Relaxed surfaces of Pd5Cu2Si (Pbam)

Miller indices refer to the conventional cell with roughly a = 5.3 Å, b = 10.2 Å, c = 4.0 Å. A slab's termination, or an adsorbate's site, needn't be the most stable one. Unless it was free, the lattice is the bulk crystal's, which may come from another functional.

A (201) slab (20 Cu, 50 Pd and 10 Si atoms), relaxed in r2SCAN:
80
Lattice="9.7428 0 0 0 10.1253 0 0 0 24.1051" pbc="T T F"
Cu 3.58 6.534 7.242
Pd 5.967 7.375 7.164
Pd 1.096 7.813 7.164
Cu 8.452 8.654 7.242
Pd 8.478 6.047 7.364
Pd 3.606 9.141 7.364
Pd 1.518 5.083 7.78
Si 6.338 5.103 7.803
Si 1.467 10.085 7.803
Pd 6.39 10.105 7.78
Pd 8.979 0.988 7.912
Pd 4.108 4.074 7.912
Cu 4.204 1.467 8.024
Pd 1.726 2.285 7.957
Pd 6.597 2.777 7.957
Cu 9.076 3.596 8.024
Cu 0.157 6.46 9.447
Pd 2.559 7.418 9.392
Pd 7.431 7.77 9.392
Cu 5.028 8.728 9.447
Pd 5.048 6.152 9.534
Pd 0.176 9.036 9.534
Si 2.842 5.084 9.821
Si 7.713 10.104 9.821
Pd 2.884 0.033 9.874
Pd 7.756 5.029 9.874
Pd 5.511 1.076 10.21
Cu 0.697 1.405 10.176
Pd 8.028 2.283 10.231
Pd 3.157 2.78 10.231
Cu 5.569 3.658 10.176
Pd 0.64 3.987 10.21
Pd 8.884 7.389 11.621
Pd 4.013 7.799 11.621
Pd 1.657 6.13 11.722
Cu 6.468 6.469 11.663
Cu 1.597 8.719 11.663
Pd 6.528 9.058 11.722
Si 4.299 0 12.053
Pd 9.171 0 12.053
Pd 4.299 5.063 12.053
Si 9.171 5.063 12.053
Pd 2.071 1.068 12.383
Cu 7.002 1.406 12.442
Cu 2.131 3.656 12.442
Pd 6.942 3.995 12.383
Pd 4.586 2.326 12.484
Pd 9.457 2.736 12.484
Pd 7.959 6.138 13.895
Cu 3.03 6.468 13.929
Pd 5.442 7.345 13.874
Pd 0.571 7.843 13.874
Cu 7.902 8.72 13.929
Pd 3.088 9.05 13.895
Pd 0.843 5.096 14.231
Pd 5.715 10.092 14.231
Si 0.886 0.022 14.284
Si 5.757 5.041 14.284
Pd 8.423 1.089 14.571
Pd 3.551 3.973 14.571
Cu 3.571 1.398 14.658
Pd 1.168 2.355 14.713
Pd 6.04 2.707 14.713
Cu 8.442 3.665 14.658
Cu 9.266 6.529 16.081
Pd 2.001 7.348 16.148
Pd 6.873 7.84 16.148
Cu 4.394 8.659 16.081
Pd 4.491 6.051 16.193
Pd 9.362 9.137 16.193
Pd 2.209 0.02 16.325
Si 7.132 0.04 16.302
Si 2.261 5.023 16.302
Pd 7.081 5.042 16.325
Pd 4.992 0.984 16.741
Pd 0.121 4.078 16.741
Cu 0.147 1.472 16.864
Pd 7.503 2.313 16.941
Pd 2.631 2.75 16.941
Cu 5.019 3.591 16.864

A (100) slab (8 Cu, 20 Pd and 4 Si atoms), relaxed in r2SCAN:
32
Lattice="4.0926 0 0 0 10.1253 0 0 0 24.0093" pbc="T T F"
Pd 2.046 6.045 7.236
Cu 2.046 8.691 7.383
Pd 0 2.858 7.463
Pd 0 0.031 8.247
Si 0 5.082 8.18
Pd 0 7.437 8.477
Cu 2.046 1.436 8.584
Pd 2.046 3.948 8.995
Cu 2.046 6.476 9.819
Pd 2.046 9.076 9.831
Pd 0 2.271 10.084
Pd 0 5.039 10.698
Si 0 10.117 10.711
Pd 0 7.781 11.231
Cu 2.046 3.649 11.533
Pd 2.046 1.065 11.611
Pd 2.046 6.128 12.398
Cu 2.046 8.711 12.477
Pd 0 2.718 12.778
Si 0 5.054 13.299
Pd 0 10.101 13.312
Pd 0 7.334 13.925
Cu 2.046 1.414 14.191
Pd 2.046 4.014 14.179
Pd 2.046 9.01 15.014
Cu 2.046 6.499 15.425
Pd 0 2.374 15.533
Si 0 0.019 15.829
Pd 0 5.094 15.763
Pd 0 7.92 16.546
Cu 2.046 3.628 16.626
Pd 2.046 0.982 16.773

A (001) slab (12 Cu, 30 Pd and 6 Si atoms), relaxed in r2SCAN with the first 16 atoms held:
48
Lattice="5.2845 0 0 0 10.1253 0 0 0 24.5114" pbc="T T F"
Pd 0 0 11.233
Si 2.642 0 11.233
Pd 3.205 2.31 11.233
Pd 0.563 2.753 11.233
Si 0 5.063 11.233
Pd 2.642 5.063 11.233
Pd 4.722 7.373 11.233
Pd 2.079 7.815 11.233
Pd 1.741 1.062 13.279
Cu 4.468 1.4 13.279
Cu 1.825 3.662 13.279
Pd 4.383 4 13.279
Pd 0.901 6.125 13.279
Cu 3.459 6.463 13.279
Cu 0.817 8.725 13.279
Pd 3.544 9.063 13.279
Pd 3.263 2.226 7.095
Pd 0.621 2.837 7.095
Pd 4.664 7.289 7.095
Pd 2.022 7.899 7.095
Pd 0 0 7.163
Si 2.642 0 7.237
Si 0 5.063 7.237
Pd 2.642 5.063 7.163
Pd 1.739 1.092 9.191
Cu 4.463 1.385 9.175
Cu 1.821 3.677 9.175
Pd 4.381 3.971 9.191
Pd 0.903 6.155 9.191
Cu 3.464 6.448 9.175
Cu 0.822 8.74 9.175
Pd 3.545 9.033 9.191
Pd 0 0 15.319
Si 2.642 0 15.321
Pd 3.23 2.317 15.33
Pd 0.588 2.746 15.33
Si 0 5.063 15.321
Pd 2.642 5.063 15.319
Pd 4.697 7.379 15.33
Pd 2.054 7.809 15.33
Pd 1.754 1.045 17.283
Pd 4.397 4.018 17.283
Pd 0.888 6.107 17.283
Pd 3.53 9.081 17.283
Cu 4.476 1.404 17.363
Cu 1.834 3.659 17.363
Cu 3.451 6.467 17.363
Cu 0.808 8.721 17.363

A (041) slab (20 Cu, 50 Pd and 10 Si atoms), relaxed in r2SCAN:
80
Lattice="5.2845 0 0 0 19.2486 0 0 0 23.2677" pbc="T T F"
Cu 1.809 3.636 7.235
Pd 0.775 8.286 7.199
Cu 0.833 13.26 7.235
Pd 1.867 17.91 7.199
Pd 3.159 1.215 7.253
Pd 2.682 6.133 7.347
Pd 4.767 10.839 7.253
Pd 5.244 15.757 7.347
Pd 0.528 1.39 7.474
Pd 4.404 3.799 7.477
Si 5.113 6.117 7.452
Cu 3.399 8.644 7.451
Pd 2.115 11.014 7.474
Pd 3.523 13.423 7.477
Si 2.813 15.741 7.452
Cu 4.527 18.268 7.451
Cu 1.82 0.179 9.328
Pd 0.916 4.964 9.289
Cu 0.823 9.803 9.328
Pd 1.727 14.589 9.289
Si 0.056 2.635 9.432
Pd 4.674 7.386 9.376
Si 2.587 12.26 9.432
Pd 3.253 17.01 9.376
Pd 2.631 2.675 9.495
Pd 0.011 12.299 9.495
Cu 3.472 5.132 9.578
Cu 4.455 14.756 9.578
Pd 4.369 0.38 9.674
Pd 2.047 7.597 9.674
Pd 3.557 10.004 9.674
Pd 0.595 17.221 9.674
Pd 4.749 3.869 11.406
Pd 3.178 13.493 11.406
Pd 0.9 1.483 11.455
Cu 0.812 6.312 11.51
Pd 1.742 11.107 11.455
Cu 1.83 15.937 11.51
Pd 0 8.807 11.634
Si 2.642 8.807 11.634
Si 0 18.431 11.634
Pd 2.642 18.431 11.634
Cu 3.455 1.677 11.758
Pd 3.543 6.507 11.813
Cu 4.472 11.301 11.758
Pd 4.384 16.131 11.813
Pd 2.107 4.12 11.862
Pd 0.536 13.745 11.862
Pd 4.689 0.393 13.593
Pd 1.727 7.61 13.593
Pd 3.237 10.017 13.593
Pd 0.915 17.234 13.593
Cu 0.829 2.858 13.69
Cu 1.813 12.482 13.69
Pd 5.273 5.315 13.772
Si 2.698 5.354 13.836
Pd 2.653 14.939 13.772
Si 5.229 14.978 13.836
Pd 2.031 0.604 13.891
Cu 4.462 7.81 13.939
Pd 0.611 10.228 13.891
Cu 3.465 17.435 13.939
Pd 3.558 3.025 13.979
Pd 4.369 12.649 13.979
Si 2.471 1.872 15.816
Pd 1.762 4.19 15.79
Pd 3.17 6.6 15.794
Cu 1.885 8.97 15.817
Si 0.171 11.497 15.816
Pd 0.881 13.815 15.79
Pd 4.757 16.224 15.794
Cu 0.757 18.594 15.817
Pd 0.04 1.856 15.921
Pd 2.602 11.48 15.921
Cu 4.451 4.354 16.033
Pd 0.517 6.775 16.015
Cu 3.476 13.978 16.033
Pd 2.125 16.399 16.015
Pd 4.509 9.328 16.068
Pd 3.417 18.952 16.068
